Relaxed structures: amorphous Ni66P17Pd17

A learned potential made each cell by melting and quenching, and DFT then relaxed it at 0 K.

A cell of the glass, with its volume free (Ni64P16Pd17), relaxed in r2SCAN:
97
Lattice="10.4013 0 0 0 10.4013 0 0 0 10.4013" pbc="T T T"
Ni 3.166 9.925 0.212
Ni 8.621 5.428 0.362
Ni 4.809 6.722 0.412
Pd 5.377 2.424 0.558
Pd 0.241 9.372 0.647
Ni 2.309 7.541 0.691
Pd 9.821 3.267 1.248
Ni 7.468 8.354 1.213
Pd 8.579 0.783 1.44
Pd 1.249 1.311 1.375
P 3.169 5.607 1.36
Ni 2.831 3.323 1.505
Ni 1.02 5.15 1.614
Ni 7.338 3.799 1.736
Ni 9.834 7.105 1.743
Ni 6.178 0.099 1.89
Pd 4.505 8.699 1.866
Ni 6.852 6.173 1.963
Ni 3.786 1.043 2.068
Ni 5.019 4.33 2.089
Ni 2.289 9.514 2.506
Ni 4.637 6.415 2.92
P 0.355 8.754 2.879
Ni 6.136 2.204 2.994
Ni 1.771 7.117 2.951
Ni 8.996 5.209 3.054
Ni 8.668 8.952 3.105
Ni 1.083 3.064 3.413
Ni 2.768 4.912 3.366
Ni 6.341 8.585 3.506
Pd 8.595 2.67 3.578
Pd 10.22 0.518 3.692
P 7.865 6.981 3.714
P 0.686 5.281 3.831
Ni 6.588 4.525 3.958
Ni 7.474 0.361 4.053
Ni 2.328 0.793 4.139
Pd 3.951 2.809 4.051
Pd 4.871 0.245 4.204
Pd 3.767 8.131 4.367
Ni 9.994 7.125 4.479
Ni 1.345 8.856 4.807
Ni 6.07 6.729 4.93
Ni 4.375 5.182 5.033
Ni 2.095 6.479 5.231
P 0.81 2.004 5.33
Ni 10.076 3.968 5.323
Ni 6.501 2.2 5.488
P 7.994 3.745 5.553
Ni 7.994 8.415 5.557
Pd 2.164 4.063 5.838
Ni 8.256 5.892 5.751
Ni 9.038 1.525 5.888
Ni 5.57 8.904 5.93
Ni 3.237 9.786 6.12
P 7.139 0.078 6.164
Ni 2.821 1.639 6.314
P 4.591 2.969 6.325
Ni 0.759 0.109 6.37
Ni 6.27 4.654 6.431
P 10.189 8.321 6.396
Ni 4.109 7.052 6.599
Ni 5.096 0.774 6.871
Pd 0.23 5.921 6.96
Ni 1.916 8.067 7.064
Ni 6.419 6.91 7.251
Ni 8.987 9.948 7.267
Ni 4.011 4.811 7.434
Ni 0.665 2.697 7.476
Ni 8.593 3.097 7.586
Ni 8.648 7.495 7.846
Ni 6.656 9.162 7.978
Ni 7.334 1.101 8.159
P 1.947 4.631 8.197
Ni 4.17 8.951 8.181
Ni 3.238 2.686 8.412
Pd 5.84 3.119 8.36
Ni 7.973 5.212 8.385
Pd 1.945 0.451 8.563
Ni 0.172 8.668 8.637
P 5.199 6.031 8.768
Ni 3.006 6.572 8.794
Ni 4.787 0.718 9.184
Pd 9.807 1.266 9.234
P 2.259 8.587 9.19
P 9.572 3.868 9.387
Ni 6.956 7.154 9.605
Ni 8.335 9.564 9.62
Pd 0.504 6.052 9.668
Ni 1.302 3.388 9.845
Ni 7.774 2.78 10.003
Ni 3.842 4.507 9.965
P 9.078 7.579 10.13
Ni 5.658 9.113 10.137
P 6.804 0.629 10.253
Ni 6.297 4.833 10.253
P 3.08 1.744 10.375

A cell of the glass, with its volume free (Ni68P18Pd17), relaxed in r2SCAN:
103
Lattice="10.6113 0 0 0 10.6113 0 0 0 10.6113" pbc="T T T"
Ni 0.801 9.038 0.066
Ni 8.997 4.592 0.171
Ni 1.144 5.141 0.21
Pd 5.099 6.887 0.158
Ni 7.463 8.405 0.197
Ni 2.493 7.278 0.449
Ni 4.63 1.129 0.674
P 7.424 6.202 0.654
Ni 0.051 2.955 0.838
Pd 9.836 6.971 0.996
P 6.704 0.347 1.051
Ni 8.67 1.365 1.343
Ni 9.375 9.589 1.284
P 3.05 5.456 1.535
Ni 5.406 9.087 1.626
P 1 10.576 1.609
Ni 4.07 3.598 1.668
Ni 2.932 9.445 1.76
Ni 6.284 2.744 1.872
P 10.279 4.771 2.093
Pd 2.668 1.416 2.296
Ni 5.635 5.499 2.282
Ni 8.02 4.732 2.351
Ni 7.687 7.462 2.406
Ni 1.678 3.748 2.54
Ni 1.268 6.186 2.588
Ni 3.72 7.299 2.571
Ni 0.65 8.603 2.665
Ni 7.441 10.003 2.791
Ni 5.159 0.57 2.912
Ni 9.896 2.888 3.061
Ni 10.227 0.406 3.22
P 5.735 7.536 3.263
P 9.216 8.834 3.403
Pd 7.757 1.755 3.635
Ni 3.39 5.094 3.703
P 6.316 3.939 3.759
Ni 4.46 2.704 3.881
Pd 9.552 6.366 3.931
Ni 4.567 9.098 4.245
Pd 2.195 10.191 4.204
Ni 1.173 1.953 4.261
Ni 6.875 5.971 4.404
Ni 0.432 4.289 4.615
Pd 2.146 7.5 4.578
Ni 7.268 8.383 4.608
Ni 8.409 4.044 4.696
P 4.167 0.59 4.932
Ni 6.327 0.265 4.996
Ni 4.631 6.775 4.964
Ni 8.733 10.338 5.018
Ni 10.463 8.501 5.199
Ni 9.659 2.032 5.316
Ni 2.616 3.471 5.253
Ni 6.385 2.657 5.578
Ni 4.855 4.493 5.581
Ni 0.328 0.152 5.901
Ni 2.808 5.67 6.109
Ni 0.407 6.215 6.072
Ni 4.243 2.157 6.331
P 7.181 9.523 6.435
P 1.653 9.047 6.452
Pd 8.653 7.226 6.579
Ni 6.085 7.59 6.647
Ni 2.692 0.307 6.742
Ni 1.111 2.258 6.695
P 8.146 2.775 6.673
Ni 9.728 4.239 6.739
Pd 7.139 5.043 6.708
Ni 3.52 8.03 6.7
Ni 4.983 9.904 6.766
P 1.25 4.404 6.88
Ni 9.234 9.634 7.289
Pd 6.843 0.975 7.687
Ni 0.323 7.906 7.652
Pd 9.613 1.433 7.946
Pd 4.559 5.916 7.87
Ni 2.927 3.532 7.973
Pd 5.574 3.465 8.154
Ni 0.806 10.194 8.349
Ni 1.959 5.851 8.425
Ni 7.262 8.906 8.438
P 1.829 1.479 8.585
Ni 4.907 8.302 8.634
Pd 4.205 1.142 8.692
Ni 8.138 3.663 8.679
Pd 9.801 5.816 8.697
Ni 2.47 8.423 8.84
Ni 0.444 3.449 8.909
Pd 7.152 6.443 8.964
Ni 9.446 8.501 9.439
P 0.767 7.125 9.703
Ni 8.312 0.005 9.857
Ni 5.828 10.104 9.884
P 9.101 2.374 10.079
Ni 3.643 4.886 10.087
Ni 6.841 1.979 10.168
Ni 2.482 0.049 10.269
P 4.811 3.018 10.274
Ni 0.067 0.775 10.372
Pd 2.366 2.67 10.497
P 3.94 9.014 10.455
Ni 6.464 4.404 10.589

A cell of the glass, with its volume free (Ni64P16Pd17), relaxed in r2SCAN:
97
Lattice="10.3984 0 0 0 10.3984 0 0 0 10.3984" pbc="T T T"
Ni 5.03 7.59 0.075
Ni 7.859 4.742 0.241
Pd 7.517 7.466 0.305
P 5.509 5.446 0.467
Ni 8.636 10.129 0.466
Ni 1.134 6.355 0.624
Ni 5.602 1.441 0.667
P 10.056 1.436 0.707
Ni 3.989 9.817 0.686
Ni 9.932 8.172 0.827
Ni 1.766 8.891 0.938
Ni 10.013 3.866 1.026
Ni 2.027 4.001 1.028
Ni 7.941 2.091 1.129
Ni 1.828 1.028 1.289
Ni 6.057 3.632 1.492
P 6.907 0.127 1.73
Ni 3.722 2.416 1.905
Ni 4.027 4.851 2.094
Ni 9.21 6.079 2.121
Ni 5.703 8.837 2.136
Pd 3.633 7.4 2.182
Ni 10.366 10.226 2.249
Pd 6.46 6.042 2.556
Pd 8.325 8.617 2.678
Ni 10.255 2.208 2.793
Ni 2.99 9.789 2.903
Pd 8.128 3.764 3.071
P 10.38 4.385 3.099
Pd 1.789 5.685 3.108
Ni 8.31 0.873 3.182
Pd 0.782 8.08 3.202
Pd 5.91 1.791 3.311
P 1.475 0.936 3.556
Ni 1.994 3.159 3.613
P 4.218 3.438 3.789
P 7.774 7.041 4.293
Ni 5.56 7.568 4.32
Ni 3.542 1.27 4.376
Ni 4.042 5.6 4.422
Ni 9.82 6.076 4.455
Pd 6.752 9.809 4.52
Ni 3.112 7.901 4.63
P 4.431 9.693 4.579
Ni 9.935 0.632 4.837
Pd 6.123 4.194 4.796
Ni 9.38 8.59 4.992
Ni 1.685 9.748 5.013
Pd 9.956 3.56 5.237
Pd 7.673 2.009 5.454
Ni 1.795 4.995 5.612
Ni 1.454 1.868 5.66
Ni 3.488 3.175 5.799
Ni 0.971 7.4 5.786
Ni 7.844 5.603 5.896
Ni 5.378 0.773 6.207
P 3.235 6.485 6.279
Ni 7.441 7.929 6.326
Ni 5.491 6.219 6.358
Ni 4.924 8.682 6.428
Ni 8.274 10.224 6.577
Ni 3.109 0.357 6.781
Ni 10.03 5.603 6.819
Ni 0.257 9.777 6.862
Ni 9.654 1.74 7.096
P 9.582 7.791 7.075
Pd 5.654 3.067 7.184
Ni 2.535 8.501 7.165
Ni 1.148 3.531 7.435
Pd 8.261 3.811 7.541
Ni 3.719 4.643 7.634
P 1.273 1.237 7.716
P 6.41 9.855 7.707
Pd 1.684 6.139 8.18
Ni 4.136 6.98 8.216
Ni 3.176 2.302 8.265
Ni 8.443 6.422 8.408
Ni 6.308 7.805 8.395
Ni 7.682 0.979 8.613
Ni 5.221 1.128 8.707
Pd 6.12 5.276 8.665
Ni 8.463 8.964 8.651
Ni 4.321 9.34 8.662
Pd 0.616 8.407 8.993
Ni 10.092 0.417 9.094
Ni 10.227 4.67 9.135
Ni 2.251 0.026 9.268
P 2.28 4.176 9.274
Ni 9.087 2.624 9.52
Ni 6.716 2.944 9.532
Ni 1.102 2.383 9.705
P 2.92 8.017 9.776
Ni 4.344 3.539 10.071
Ni 6.355 9.695 10.078
P 3.556 1.415 10.306
Ni 3.369 5.825 10.281
P 9.475 6.21 10.368

A cell of the glass, with its volume free (Ni68P18Pd17), relaxed in r2SCAN:
103
Lattice="10.5853 0 0 0 10.5853 0 0 0 10.5853" pbc="T T T"
Ni 2.407 1.8 0.105
Ni 0.482 3.514 0.086
Ni 4.33 5.007 0.296
Ni 3.988 9.217 0.411
Ni 6.623 3.951 0.468
Ni 8.712 5.968 0.605
Ni 0.459 0.25 0.673
Ni 9.183 1.986 0.673
Ni 4.667 2.635 1.035
P 9.062 10.059 0.974
Ni 6.354 6.316 1.144
Ni 7.984 8.223 1.14
P 2.582 3.684 1.2
Ni 1.963 5.749 1.194
P 8.51 3.859 1.447
Ni 4.003 7.052 1.437
P 2.653 10.558 1.372
P 0.033 6.883 1.501
Ni 1.737 8.396 1.493
Ni 7.152 10.558 1.631
Ni 5.792 8.622 1.906
Ni 0.623 2.326 2.008
Ni 10.371 4.781 2.088
Ni 4.815 0.345 2.169
Ni 7.065 2.183 2.497
Ni 10.132 8.796 2.544
Ni 2.885 1.915 2.583
Ni 9.502 0.723 2.681
Pd 4.388 4.53 2.802
Ni 7.019 4.62 2.822
Ni 3.553 8.956 2.91
Ni 1.285 0.097 3.024
P 5.001 2.27 3.234
Pd 8.262 6.751 3.236
Ni 1.85 4.182 3.286
Ni 9.198 3.025 3.436
Pd 2.654 6.686 3.497
Pd 5.492 6.777 3.614
Pd 7.871 9.417 3.633
Ni 0.184 6.611 3.715
P 5.409 9.24 4.046
P 10.504 4.52 4.342
P 8.33 1.24 4.444
Ni 0.878 2.139 4.368
Ni 1.413 8.813 4.357
Ni 6.147 0.769 4.454
Pd 3.52 0.237 4.642
Ni 6.096 3.417 4.764
Ni 10.08 10.406 4.783
Pd 3.461 2.885 4.953
Ni 8.208 4.696 4.978
Pd 9.52 8.01 5.422
Ni 6.764 8.064 5.422
Ni 3.69 8.192 5.373
P 1.424 0.38 5.534
Pd 3.923 5.506 5.527
P 6.462 5.797 5.459
Ni 1.545 4.402 5.791
Ni 1.542 6.922 5.775
Ni 9.898 3.093 5.964
Ni 7.942 10.235 6.02
Ni 7.664 2.18 6.242
Ni 10.111 5.659 6.192
Pd 5.288 9.866 6.578
Ni 0.781 9.241 6.746
Ni 1.45 2.177 6.8
Pd 5.209 1.931 6.871
Ni 5.843 4.412 7.015
Ni 7.963 6.745 7.011
Ni 9.895 0.741 7.084
Ni 2.804 0.091 7.288
Ni 3.38 3.696 7.319
P 2.549 8.044 7.327
Ni 8.353 4.436 7.362
Pd 5.326 7.034 7.363
Ni 2.369 5.812 7.745
P 6.988 8.785 7.723
Ni 9.126 8.958 7.829
Ni 0.284 7.138 7.926
Ni 7.079 0.437 8.089
P 9.246 2.538 8.079
Ni 0.324 4.138 8.109
P 2.738 2.024 8.528
Ni 7.096 2.825 8.499
Ni 4.031 8.898 8.567
P 4.322 5.297 8.707
P 9.157 5.969 8.722
P 0.243 10.097 8.698
Ni 0.486 1.697 9.097
Ni 4.915 3.262 9.234
Ni 6.571 5.285 9.165
Pd 4.477 0.727 9.26
Ni 7.665 7.385 9.418
Ni 2.443 4.115 9.546
Ni 8.97 0.297 9.55
Ni 8.879 3.987 9.749
Ni 2.148 10.089 9.659
Pd 2.418 7.357 9.791
Ni 5.076 7.141 9.92
Ni 0.316 5.778 9.991
Pd 6.332 9.419 9.985
Pd 10.252 8.365 10.229
Pd 6.695 1.514 10.475

A cell of the glass, with its volume free (Ni64P16Pd17), relaxed in r2SCAN:
97
Lattice="10.4006 0 0 0 10.4006 0 0 0 10.4006" pbc="T T T"
Ni 2.597 0.676 0.238
Ni 3.856 6.455 0.277
Ni 4.422 2.604 0.395
Ni 2.992 8.658 0.446
Pd 9.483 7.25 0.526
Ni 0.009 4.898 0.629
Ni 4.998 10.322 0.553
Pd 1.24 2.834 0.655
P 7.052 0.642 0.811
Pd 9.335 9.86 0.792
Ni 6.811 2.82 0.931
Ni 5.339 4.867 1.186
P 4.984 8.147 1.157
Ni 9.103 1.907 1.284
Ni 1.661 6.496 1.315
Ni 7.085 8.809 1.344
Pd 7.883 5.187 1.621
Ni 2.946 4.513 1.661
Ni 1.038 8.67 1.839
Ni 0.814 0.715 2.017
Ni 3.023 2.053 2.283
P 9.529 3.699 2.293
Ni 5.507 1.396 2.413
P 4.638 3.396 2.536
Ni 6.111 6.885 2.519
Ni 3.04 10.091 2.527
P 8.42 7.315 2.645
Ni 3.446 7.567 2.748
Ni 10.163 5.986 2.847
Ni 7.707 0.28 2.866
Ni 5.245 9.367 3.027
Ni 7.626 2.831 3.147
Ni 1.096 3.707 3.163
P 2.152 5.746 3.338
Ni 9.567 9.142 3.358
Ni 4.465 5.351 3.513
P 1.249 9.809 3.849
Pd 9.704 1.465 4.006
Ni 7.331 8.509 4.015
Ni 1.793 1.486 4.127
Ni 1.163 7.667 4.171
Ni 4.166 1.048 4.414
P 6.45 1.171 4.429
Ni 5.571 3.193 4.417
Ni 9.301 4.193 4.361
Pd 7.018 5.26 4.424
Ni 3.131 3.606 4.52
Ni 3.265 9.026 4.794
Ni 9.075 6.859 4.915
Pd 5.321 7.346 4.878
Ni 0.731 5.485 5.055
Ni 5.637 9.812 5.363
Ni 8.051 10.363 5.379
Pd 3.036 6.301 5.498
Ni 10.035 8.974 5.709
Pd 7.791 2.637 5.766
Pd 0.722 3.122 5.858
P 2.814 1.956 5.974
Ni 1.558 10.326 6.015
Ni 5.121 4.977 6.167
Ni 7.23 8.225 6.448
P 7.616 6.111 6.531
Ni 3.785 0.189 6.719
Ni 1.727 8.056 6.734
Pd 5.168 2.398 6.79
Ni 9.349 4.843 6.828
Ni 4.477 8.391 6.937
Pd 9.844 1.098 6.983
Pd 2.931 3.988 7.215
Ni 1.169 5.789 7.35
Ni 9.56 7.296 7.423
P 8.672 9.524 7.379
Ni 6.97 4.252 7.641
P 8.805 2.94 7.845
Pd 6.085 10.28 7.82
Ni 5.965 6.589 7.901
Ni 1.964 1.454 7.972
Ni 0.338 9.415 8.132
Pd 3.414 6.63 8.188
Ni 2.764 9.416 8.524
Ni 0.4 3.538 8.558
Ni 4.191 1.109 8.926
P 10.319 5.747 9.049
Ni 8.168 5.945 8.961
Ni 6.154 2.487 9.065
Ni 4.625 4.526 9.063
Pd 8.179 0.957 9.182
Pd 7.686 8.52 9.163
Ni 4.955 8.466 9.32
P 2.838 2.91 9.358
Ni 1.287 7.47 9.356
Ni 0.272 1.079 9.638
Ni 2.123 4.982 9.705
Ni 8.632 3.592 9.879
P 6.632 4.566 9.86
P 1.079 9.555 10.199
Ni 6.331 6.727 10.371

A cell of the glass, with its volume free (Ni68P18Pd17), relaxed in r2SCAN:
103
Lattice="10.6065 0 0 0 10.6065 0 0 0 10.6065" pbc="T T T"
Ni 9.46 10.29 0.029
Ni 4.339 4.54 0.086
Pd 0.942 1.389 0.189
Ni 0.089 3.905 0.287
Ni 5.093 7.017 0.353
Ni 3.08 10.556 0.378
P 5.139 0.937 0.653
Ni 8.139 3.904 0.654
Ni 5.22 9.39 0.688
P 2.385 4.155 0.973
Ni 0.871 9.503 0.967
Ni 7.523 0.883 1.135
Ni 3.361 2.2 1.123
Ni 7.49 6.439 1.119
Ni 7.848 8.975 1.202
P 6.11 4.292 1.326
P 1.503 7.497 1.472
P 9.472 5.13 1.823
Ni 3.338 6.316 1.752
Ni 9.845 7.472 1.814
Ni 9.572 2.109 1.85
Ni 0.994 5.483 2.089
P 6.164 7.963 2.059
Ni 3.125 8.813 2.105
Ni 5.723 2.302 2.228
Ni 1.25 2.94 2.313
Ni 4.047 4.119 2.507
Ni 9.458 10.076 2.587
Ni 4.238 0.279 2.699
Ni 5.753 5.884 2.707
Pd 1.676 0.502 2.764
Ni 6.477 10.109 2.853
Ni 7.673 3.587 2.989
P 8.052 1.348 3.213
Ni 0.882 8.758 3.219
Ni 8.321 6.018 3.382
Ni 4.738 7.918 3.647
Ni 7.655 8.248 3.749
Ni 3.469 2.28 3.929
Pd 10.101 4.082 3.939
Ni 2.481 6.997 3.898
Ni 10.16 1.184 4.126
Ni 0.119 6.568 4.109
Ni 2.197 4.591 4.19
P 4.148 5.685 4.232
Ni 6.105 1.315 4.43
P 1.332 2.62 4.43
Ni 2.949 9.339 4.473
Pd 5.593 3.794 4.607
Ni 9.745 8.741 4.737
Ni 8.09 10.453 4.769
P 4.279 0.361 4.962
P 7.839 4.649 5.03
Ni 8.128 2.46 5.189
Pd 6.32 6.517 5.206
Ni 5.807 9.374 5.22
P 1.212 8.098 5.334
Pd 2.066 0.825 5.611
Ni 8.937 6.544 5.599
Ni 1.705 6.074 6.135
Pd 10.57 2.511 6.249
Pd 3.947 7.758 6.307
Ni 7.878 8.533 6.319
Ni 4.629 2.08 6.366
Ni 4.227 5.235 6.403
Pd 10.033 10.51 6.555
Ni 6.648 0.482 6.693
Pd 2.435 3.339 6.723
Ni 9.216 4.459 6.681
Ni 1.985 9.371 6.928
Pd 6.685 4.272 7.124
Ni 4.304 10.309 7.133
Pd 10.488 7.889 7.226
Ni 6.072 7.001 7.611
P 6.323 9.151 7.649
Pd 8.327 1.976 7.711
P 5.972 2.158 8.047
P 2.616 5.169 8.033
Pd 8.439 6.552 8.14
Ni 1.777 1.131 8.165
Ni 2.21 7.365 8.26
Ni 4.502 3.738 8.41
Pd 0.338 5.328 8.38
Ni 8.676 9.403 8.47
P 10.136 0.706 8.749
Ni 0.108 2.807 8.687
Ni 4.267 6.204 8.84
Ni 4.627 8.571 8.884
P 2.985 10.014 8.884
Ni 8.73 4.12 8.994
Ni 0.854 9.632 9.104
Ni 4.102 1.418 9.218
Pd 6.631 0.2 9.399
Ni 2.333 3.355 9.485
Pd 6.53 5.279 9.625
Ni 6.891 8.073 9.682
Ni 0.484 7.522 10.066
Ni 8.966 1.988 10.157
Ni 6.137 2.681 10.246
Ni 2.192 5.805 10.222
P 9.008 8.091 10.224
Ni 9.388 5.908 10.391
Ni 2.873 8.191 10.402
